Relaxed structures: Cm ScAl3N4(010) [wurtzite (11-20)] on R-3 MgTiO3(01-12)

1 cell of ScAl3N4(010) on 2 of MgTiO3(01-12), with [001] along [01-1-1]; the film is strained by −0.2% and −2.6% in the plane and +1.3% along its normal. The learned potential PET-MAD placed the film on the substrate, for up to three pairs of terminations. DFT then relaxed up to 6 Å on each side of the interface, with the rest of the substrate held and the rest of the film rigid, and the same atoms of each slab alone.

The interface (36 Al, 20 Mg, 48 N, 60 O, 12 Sc and 20 Ti atoms), relaxed in r2SCAN+rVV10:
196
Lattice="0 5.4458 0 -10.0892 0 0 0 0 50.4" pbc="T T F"
O -5.751 3.89 6.889
O -0.706 3.89 6.889
O -6.65 1.094 7.014
O -1.605 1.094 7.014
Mg -7.435 2.95 7.32
Mg -2.391 2.95 7.32
Ti -5.234 0.079 7.414
Ti -0.189 0.079 7.414
O -9.027 1.642 7.885
O -3.982 1.642 7.885
O -8.505 4.521 8.037
O -3.46 4.521 8.037
Ti -7.674 0.558 8.768
Ti -2.629 0.558 8.768
Mg -10.023 3.153 8.779
Mg -4.978 3.153 8.779
O -5.886 5.251 9.137
O -0.841 5.251 9.137
O -6.851 2.476 9.259
O -1.806 2.476 9.259
O -8.28 0.663 10.522
O -3.236 0.663 10.522
O -9.241 3.347 10.66
O -4.196 3.347 10.66
Ti -7.554 2.595 10.956
Ti -2.51 2.595 10.956
Mg -5.049 5.286 10.976
Mg -0.004 5.286 10.976
O -6.578 3.998 11.695
O -1.534 3.998 11.695
O -6.029 1.432 11.781
O -0.984 1.432 11.781
Mg -7.567 0.131 12.506
Mg -2.522 0.131 12.506
Ti -5.045 2.844 12.512
Ti 0 2.844 12.512
O -8.409 2.078 12.801
O -3.364 2.078 12.801
O -9.393 4.775 12.916
O -4.348 4.775 12.916
O -5.741 2.989 14.241
O -0.697 2.989 14.241
O -6.725 0.241 14.356
O -1.681 0.241 14.356
Ti -5.045 4.92 14.645
Ti 0 4.92 14.645
Mg -7.567 2.188 14.651
Mg -2.522 2.188 14.651
O -9.105 0.886 15.375
O -4.061 0.886 15.375
O -8.551 3.769 15.473
O -3.506 3.769 15.473
Mg -5.045 2.467 16.198
Mg 0 2.467 16.198
Ti -7.567 5.181 16.203
Ti -2.522 5.181 16.203
O -5.886 4.414 16.492
O -0.842 4.414 16.492
O -6.87 1.666 16.607
O -1.826 1.666 16.607
O -8.264 5.325 17.932
O -3.219 5.325 17.932
O -9.247 2.578 18.047
O -4.203 2.578 18.047
Ti -7.567 1.811 18.336
Ti -2.522 1.811 18.336
Mg -5.045 4.525 18.342
Mg 0 4.525 18.342
O -6.583 3.21 19.055
O -1.536 3.215 19.077
O -6.034 0.663 19.163
O -0.981 0.669 19.179
Ti -5.045 2.063 19.884
Ti -0.011 2.079 19.917
Mg -7.567 4.787 19.875
Mg -2.507 4.8 19.903
O -8.43 1.302 20.178
O -3.371 1.296 20.173
O -9.384 3.992 20.317
O -4.339 4.008 20.262
O -5.73 2.222 21.614
O -0.702 2.239 21.676
O -6.716 4.83 21.684
O -1.634 4.928 21.753
Mg -7.587 1.443 21.993
Mg -2.559 1.43 22.024
Ti -5.029 4.136 21.977
Ti -10.055 4.16 22.055
O -9.1 0.13 22.796
O -4.067 0.098 22.776
O -3.493 3.038 22.753
O -8.542 2.987 22.953
Mg -0.108 1.634 23.588
Mg -5.037 1.656 23.581
Ti -7.526 4.511 23.647
Ti -2.542 4.474 23.621
O -6.902 0.85 23.789
O -5.767 3.778 23.935
O -2.076 0.954 24.048
O -0.709 3.938 23.972
N -2.999 3.691 25.314
Sc -7.366 1.959 25.36
Al -2.126 1.951 25.538
N -7.996 4.047 25.472
Al -4.875 3.663 25.582
Al -9.86 3.78 25.589
N -5.333 1.923 25.705
N -0.225 2.009 25.685
Sc -2.32 4.673 27.022
N -7.943 1.022 27.069
N -2.812 1.196 27.123
N -5.337 4.685 27.124
Al -7.289 4.755 27.107
Al -9.805 1.066 27.178
Al -4.722 1.076 27.176
N -0.262 4.7 27.156
Sc -7.301 1.969 28.713
Al -2.216 1.992 28.739
N -2.913 3.716 28.682
Al -4.781 3.765 28.747
N -7.861 3.942 28.719
N -5.237 1.935 28.793
N -0.274 1.991 28.781
Al -9.762 3.823 28.751
N -7.955 0.993 30.346
Al -7.268 4.723 30.349
Sc -2.264 4.67 30.336
Al -9.82 1.07 30.375
Al -4.689 1.089 30.376
N -2.792 1.198 30.359
N -5.316 4.702 30.355
N -0.195 4.677 30.371
N -5.221 1.948 31.977
Sc -7.294 1.951 31.978
Al -2.228 2.003 31.978
N -0.276 1.993 31.977
N -2.924 3.711 31.978
Al -9.729 3.823 31.977
Al -4.778 3.79 31.978
N -7.828 3.919 31.978
N -7.968 0.988 33.599
Al -9.822 1.067 33.599
Al -4.685 1.1 33.599
N -2.783 1.196 33.6
Al -7.272 4.726 33.6
N -5.32 4.716 33.599
Sc -2.25 4.674 33.599
N -0.177 4.67 33.599
N -5.221 1.948 35.22
Sc -7.294 1.951 35.221
Al -2.228 2.003 35.221
N -0.276 1.993 35.22
N -2.924 3.711 35.221
Al -9.729 3.823 35.22
Al -4.778 3.79 35.221
N -7.828 3.919 35.221
N -7.968 0.988 36.842
Al -9.822 1.067 36.842
Al -4.685 1.1 36.842
N -2.783 1.196 36.843
Al -7.272 4.726 36.843
N -5.32 4.716 36.842
Sc -2.25 4.674 36.842
N -0.177 4.67 36.842
N -5.221 1.948 38.463
Sc -7.294 1.951 38.464
Al -2.228 2.003 38.464
N -0.276 1.993 38.463
N -2.924 3.711 38.464
Al -9.729 3.823 38.463
Al -4.778 3.79 38.464
N -7.828 3.919 38.464
Al -9.816 1.05 40.041
Al -4.695 1.087 40.031
N -0.199 4.663 40.047
N -7.948 1.01 40.136
N -2.795 1.191 40.081
Al -7.278 4.729 40.073
N -5.319 4.704 40.065
Sc -2.267 4.654 40.131
N -5.276 1.962 41.626
Al -2.224 1.947 41.74
N -0.273 1.957 41.67
Al -9.814 3.792 41.69
Al -4.769 3.764 41.68
N -7.908 3.94 41.695
Sc -7.349 1.983 41.829
N -2.91 3.684 41.812
Al -9.757 0.829 43.05
Al -4.6 0.905 42.959
Al -7.186 4.89 43.099
N -0.394 4.649 43.176
N -5.382 4.732 43.172
N -2.842 1.079 43.272
N -8.015 0.984 43.466
Sc -2.331 4.588 43.536

The strained slab of Cm ScAl3N4(010) [wurtzite (11-20)] alone (36 Al, 48 N and 12 Sc atoms), relaxed in r2SCAN+rVV10:
96
Lattice="0 5.4458 0 -10.0892 0 0 0 0 32" pbc="T T F"
Sc -7.387 1.836 6.864
N -2.997 3.687 6.924
N -0.361 1.998 7.245
N -7.9 3.77 7.157
N -5.465 1.915 7.257
Al -2.162 2.146 7.295
Al -4.735 3.539 7.365
Al -9.659 3.61 7.465
N -7.978 0.938 8.586
Sc -2.325 4.696 8.568
Al -9.832 1.026 8.733
Al -4.782 1.053 8.733
N -2.878 1.2 8.716
Al -7.279 4.66 8.671
N -5.335 4.667 8.748
N -0.258 4.671 8.795
Sc -7.331 1.932 10.24
Al -2.236 1.992 10.333
N -2.914 3.717 10.258
N -7.862 3.912 10.336
N -5.263 1.925 10.369
N -0.278 1.972 10.356
Al -9.759 3.809 10.396
Al -4.782 3.753 10.366
N -7.952 0.988 11.918
N -2.806 1.197 11.947
Al -7.268 4.711 11.941
Sc -2.281 4.668 11.921
Al -9.818 1.06 11.963
Al -4.706 1.085 11.959
N -5.316 4.697 11.955
N -0.209 4.674 11.979
Sc -7.3 1.943 13.567
N -5.227 1.94 13.566
Al -2.233 1.995 13.567
N -0.282 1.985 13.566
N -2.929 3.703 13.567
Al -9.735 3.815 13.566
Al -4.784 3.782 13.566
N -7.833 3.911 13.567
N -7.974 0.981 15.188
Al -9.828 1.059 15.188
Al -4.691 1.092 15.188
N -2.789 1.188 15.188
Al -7.278 4.718 15.188
N -5.326 4.708 15.188
Sc -2.256 4.666 15.188
N -0.183 4.662 15.188
Sc -7.3 1.943 16.81
N -5.227 1.94 16.809
Al -2.233 1.995 16.81
N -0.282 1.985 16.809
N -2.929 3.703 16.81
Al -9.735 3.815 16.809
Al -4.784 3.782 16.809
N -7.833 3.911 16.81
N -7.974 0.981 18.431
Al -9.828 1.059 18.431
Al -4.691 1.092 18.431
N -2.789 1.188 18.431
Al -7.278 4.718 18.431
N -5.326 4.708 18.43
Sc -2.256 4.666 18.431
N -0.183 4.662 18.43
Sc -7.3 1.943 20.053
N -5.227 1.94 20.052
Al -2.233 1.995 20.053
N -0.282 1.985 20.052
N -2.929 3.703 20.053
Al -9.735 3.815 20.052
Al -4.784 3.782 20.052
N -7.833 3.911 20.053
Al -9.822 1.042 21.63
Al -4.701 1.079 21.62
N -0.205 4.655 21.636
N -7.954 1.002 21.725
N -2.801 1.183 21.669
Sc -2.273 4.646 21.72
Al -7.284 4.721 21.662
N -5.324 4.696 21.654
N -5.282 1.954 23.215
Al -2.23 1.939 23.329
N -0.279 1.949 23.259
Al -9.82 3.784 23.279
Al -4.775 3.756 23.268
N -7.914 3.932 23.284
Sc -7.355 1.975 23.418
N -2.916 3.676 23.4
Al -4.606 0.897 24.547
Al -9.763 0.821 24.639
Al -7.191 4.882 24.688
N -0.399 4.641 24.765
N -5.388 4.724 24.761
N -2.848 1.071 24.86
N -8.021 0.976 25.054
Sc -2.337 4.58 25.125
